Relaxed surfaces of AgKSnMgO4 (P21/c)

Miller indices refer to the conventional cell with roughly a = 12.3 Å, b = 6.3 Å, c = 5.4 Å, beta = 89.7°. A slab's termination, or an adsorbate's site, needn't be the most stable one. Unless it was free, the lattice is the bulk crystal's, which may come from another functional.

A (101) slab (12 Ag, 12 K, 12 Mg, 48 O and 12 Sn atoms), relaxed in r2SCAN:
96
Lattice="6.339 0 0 0 13.4748 0 0 0 29.8057" pbc="T T F"
O 5.493 12.075 7.916
O 2.384 12.153 7.936
K 3.947 7.278 8.07
K 0.81 7.492 8.207
Sn 3.916 10.947 8.406
Mg 0.807 11.013 8.423
O 2.441 9.534 8.524
O 2.319 5.126 8.606
Ag 2.371 0.565 8.742
Ag 5.539 0.553 8.705
O 5.572 5.23 8.705
O 5.465 9.475 8.652
Sn 0.758 3.965 9.122
Mg 3.979 3.944 9.161
O 5.593 2.582 9.334
O 2.339 2.547 9.438
O 0.764 10.994 10.43
O 3.983 11 10.458
Mg 2.332 9.701 10.775
Sn 5.59 9.655 10.755
K 2.382 6.338 11.022
K 5.528 6.219 11.134
O 0.755 8.321 11.068
O 0.837 4.084 11.183
O 3.918 4.079 11.21
O 4.003 8.336 11.155
Ag 0.781 12.925 11.182
Ag 3.968 12.953 11.233
Sn 2.427 2.708 11.549
Mg 5.512 2.69 11.546
O 0.826 1.407 11.947
O 3.947 1.417 11.957
O 5.514 9.883 12.849
O 2.396 9.891 12.855
Mg 0.833 8.619 13.266
Sn 3.909 8.588 13.265
O 2.323 2.956 13.639
K 0.806 5.175 13.612
O 2.424 7.225 13.612
Ag 2.372 11.808 13.647
O 5.598 2.959 13.694
K 3.973 5.035 13.669
O 5.49 7.228 13.664
Ag 5.553 11.829 13.665
Sn 0.742 1.597 14.046
Mg 4.008 1.568 14.051
O 2.34 0.281 14.45
O 5.577 0.279 14.456
O 0.762 8.795 15.349
O 3.999 8.793 15.356
Mg 2.331 7.506 15.755
Sn 5.597 7.478 15.76
O 0.849 1.847 16.142
K 2.366 4.039 16.136
O 0.741 6.115 16.112
Ag 0.786 10.72 16.14
O 3.915 1.849 16.194
K 5.533 3.899 16.194
O 4.016 6.118 16.166
Ag 3.967 10.741 16.159
Sn 2.43 0.486 16.541
Mg 5.506 0.455 16.54
O 0.825 12.667 16.957
O 3.943 12.658 16.951
O 2.392 7.658 17.848
O 5.513 7.667 17.858
Mg 0.827 6.385 18.26
Sn 3.912 6.367 18.257
O 2.421 4.996 18.596
O 5.502 4.99 18.623
Ag 2.371 9.597 18.573
Ag 5.558 9.625 18.624
O 2.336 0.738 18.651
O 5.584 0.753 18.738
K 0.811 2.855 18.672
K 3.957 2.737 18.784
Mg 4.007 12.848 19.031
Sn 0.749 12.895 19.05
O 2.356 11.549 19.348
O 5.575 11.555 19.376
O 4 6.527 20.368
O 0.746 6.492 20.472
Mg 2.36 5.13 20.644
Sn 5.581 5.109 20.684
O 0.767 3.844 21.101
Ag 0.8 8.521 21.101
Ag 3.967 8.509 21.063
O 4.019 3.948 21.2
O 0.874 13.075 21.154
O 3.898 13.015 21.282
Mg 5.532 11.536 21.382
Sn 2.423 11.602 21.4
K 5.529 1.582 21.599
K 2.392 1.797 21.736
O 3.955 10.396 21.87
O 0.846 10.474 21.89

A (100) slab (4 Ag, 4 K, 4 Mg, 16 O and 4 Sn atoms), relaxed in r2SCAN:
32
Lattice="5.4751 0 0 0 6.339 0 0 0 27.7919" pbc="T T F"
K 1.207 0.609 7.997
K 3.944 2.561 7.997
O 3.129 0.775 9.651
O 0.392 2.394 9.651
O 3.196 4.017 9.746
O 0.459 5.492 9.746
Mg 4.989 0.821 10.818
Mg 2.251 2.348 10.818
Sn 5.028 3.922 10.761
Sn 2.29 5.587 10.761
O 1.372 0.761 11.809
O 4.11 2.409 11.809
O 1.357 3.987 11.825
O 4.095 5.521 11.825
Ag 1.378 0.782 13.874
Ag 4.115 2.388 13.874
Ag 1.36 3.951 13.918
Ag 4.098 5.557 13.918
O 1.38 0.818 15.967
O 4.118 2.352 15.967
O 1.365 3.93 15.982
O 4.103 5.578 15.982
Sn 3.185 0.752 17.031
Sn 0.448 2.417 17.031
Mg 3.224 3.991 16.974
Mg 0.486 5.518 16.974
O 5.017 0.847 18.046
O 2.279 2.322 18.046
O 5.083 3.945 18.141
O 2.346 5.564 18.141
K 1.531 3.778 19.795
K 4.268 5.73 19.795

A (011) slab (12 Ag, 12 K, 12 Mg, 48 O and 12 Sn atoms), relaxed in r2SCAN:
96
Lattice="8.3761 0 0 -0.0393 12.339 0 0 0 28.3721" pbc="T T F"
K 6.535 6.482 7.829
O 2.656 8.419 7.812
Mg 4.266 9.364 8.466
O 5.999 10.286 8.508
O 6.307 2.05 8.583
Ag 6.132 12.33 8.628
K 3.034 6.006 8.757
O 8.089 8.11 8.895
Mg 7.91 3.108 9.123
O 1.203 4.159 9.229
Sn 1.476 9.045 9.271
O 3.334 2.063 9.55
Ag 3.253 0.003 9.707
O 6.503 4.439 9.733
O 5.088 8.043 9.749
O 3.066 10.304 9.712
Sn 5.113 2.968 9.931
Sn 6.759 9.208 10.059
O 0.19 10.231 10.443
K 0.131 6.095 10.498
Ag 0.198 12.324 10.62
O 0.242 2.07 10.682
Sn 2.023 3.133 10.767
O 2.016 8.043 10.929
O 3.799 4.239 10.992
Mg 3.755 9.217 11.31
K 5.531 6.135 11.446
Ag 5.68 0.004 11.627
O 5.625 10.213 11.561
O 5.713 2.138 11.66
O 7.347 8.127 11.866
Mg 7.498 2.977 12.144
O 0.914 4.174 12.3
Mg 0.851 9.216 12.29
K 2.684 6.18 12.509
O 2.693 2.121 12.55
Ag 2.633 12.337 12.648
O 2.603 10.248 12.697
O 4.435 8.127 13.026
Mg 4.538 3.099 13.062
Sn 6.25 9.192 13.278
O 6.342 4.211 13.39
K 8.08 6.223 13.626
O 7.985 10.234 13.602
Ag 8.048 12.298 13.7
O 8.151 2.055 13.809
Sn 1.59 3.142 14.017
O 1.475 8.105 14.067
O 3.283 4.249 14.306
Sn 3.168 9.212 14.356
O 4.983 10.3 14.563
Ag 5.086 0.056 14.672
K 5.054 6.131 14.746
O 5.149 2.12 14.77
O 6.792 8.144 14.982
Sn 6.884 3.162 15.094
O 0.323 4.227 15.346
Mg 0.22 9.255 15.31
Ag 2.125 0.017 15.724
O 2.155 2.106 15.675
O 2.065 10.234 15.822
K 2.074 6.175 15.863
Mg 3.907 3.139 16.082
O 3.844 8.18 16.072
Mg 5.636 9.377 16.228
O 5.787 4.227 16.506
Ag 7.493 0.011 16.745
O 7.421 10.216 16.712
O 7.509 2.141 16.811
K 7.603 6.219 16.926
Mg 1.003 3.137 17.062
O 2.741 4.311 17.443
O 0.959 8.115 17.38
Sn 2.735 9.221 17.605
O 4.516 10.285 17.691
Ag 4.56 0.031 17.752
O 4.568 2.124 17.929
K 4.627 6.259 17.874
Sn 6.376 3.147 18.313
Sn 8.022 9.387 18.441
O 8.047 4.312 18.624
O 6.631 7.915 18.639
Ag 1.544 0.012 18.665
O 1.692 2.05 18.66
O 1.424 10.291 18.822
Sn 3.282 3.309 19.102
O 3.555 8.195 19.143
Mg 5.224 9.246 19.249
O 5.045 4.245 19.477
K 1.724 6.348 19.615
Ag 7.002 0.024 19.744
O 6.827 10.304 19.789
O 7.135 2.068 19.864
Mg 0.492 2.991 19.906
K 6.599 5.873 20.544
O 2.102 3.935 20.56

A (11-1) slab (12 Ag, 12 K, 12 Mg, 48 O and 12 Sn atoms), relaxed in r2SCAN:
96
Lattice="8.3761 0 0 -3.6182 13.0306 0 0 0 27.7286" pbc="T T F"
K 4.899 6.498 7.751
O 2.735 2.214 7.936
O 6.02 4.345 7.884
Mg 4.388 3.292 8.173
Ag 2.596 0.242 8.629
O 3.155 4.768 8.792
O -0.191 2.481 8.9
K 1.957 7.043 8.939
Sn 1.579 3.47 9.011
O 3.908 9.113 9.093
O -1.128 11.252 9.136
Mg -2.843 10.327 9.395
Ag 8.071 0.552 9.638
Sn 6.859 3.897 9.641
O 0.298 5.012 9.601
O 5.116 2.805 9.951
K -0.857 7.261 10.211
O 0.976 9.249 10.175
O 4.301 11.599 10.203
Sn 2.729 10.295 10.265
Ag 5.093 0.818 10.51
O 5.754 5.385 10.734
Mg 3.883 4.272 10.847
O 2.13 3.168 10.915
O 1.447 11.787 10.948
Sn -0.361 10.725 10.952
O -2.048 9.547 11.064
K 4.49 7.603 11.248
Ag 2.122 1.164 11.501
O -0.885 3.491 11.679
Mg 0.945 4.585 11.828
O 2.72 5.758 11.803
O -1.504 12.155 12.045
O 3.285 9.904 12.15
Mg 5.014 11.16 12.136
Ag 7.485 1.507 12.421
K 1.452 7.928 12.445
O -0.33 6.068 12.641
Sn 6.357 4.908 12.702
O 4.541 3.842 12.804
O 0.233 10.295 12.977
Mg 2.105 11.461 13.07
O 3.859 12.557 13.102
Ag 4.51 1.812 13.374
K -1.545 8.329 13.367
O 5.088 6.366 13.628
Sn 3.278 5.26 13.713
O 1.539 4.185 13.784
O 0.858 12.841 13.944
Sn -0.881 11.767 14.015
O -2.69 10.661 14.101
Ag 1.505 2.184 14.354
K 3.942 8.698 14.361
O 6.915 4.469 14.627
Mg 0.293 5.566 14.658
O 2.165 6.732 14.752
O 1.474 0.154 14.925
Sn 4.416 12.119 15.027
O 2.728 10.958 15.087
Ag 6.906 2.489 15.307
K 0.945 9.098 15.283
Mg 5.76 5.867 15.593
O -0.888 7.123 15.579
O 3.902 4.872 15.684
O -0.323 11.269 15.926
Mg 1.453 12.442 15.901
O 6.901 0.505 16.05
Ag 3.894 2.832 16.228
K -2.092 9.424 16.48
O 4.446 7.48 16.665
O 3.886 0.828 16.814
O 0.95 5.24 16.78
Sn 2.759 6.302 16.777
Mg -1.485 12.754 16.882
O 5.02 11.641 16.994
Ag 0.923 3.178 17.218
O 6.473 5.428 17.526
Sn -0.332 6.732 17.463
K 3.254 9.765 17.518
O 1.421 7.778 17.554
O 0.9 1.191 17.778
Sn 7.532 0.099 18.087
Ag 6.321 3.444 18.09
O 2.1 12.015 18.127
Mg 5.24 6.7 18.334
O 3.526 5.774 18.593
O -1.511 7.914 18.635
Sn 4.437 0.526 18.718
O 6.206 1.515 18.828
K 0.44 9.984 18.789
O -0.757 12.259 18.937
Ag 3.419 3.754 19.1
Mg 1.628 0.704 19.555
O 3.28 1.782 19.792
O 4.753 12.681 19.844
K -2.502 10.529 19.977
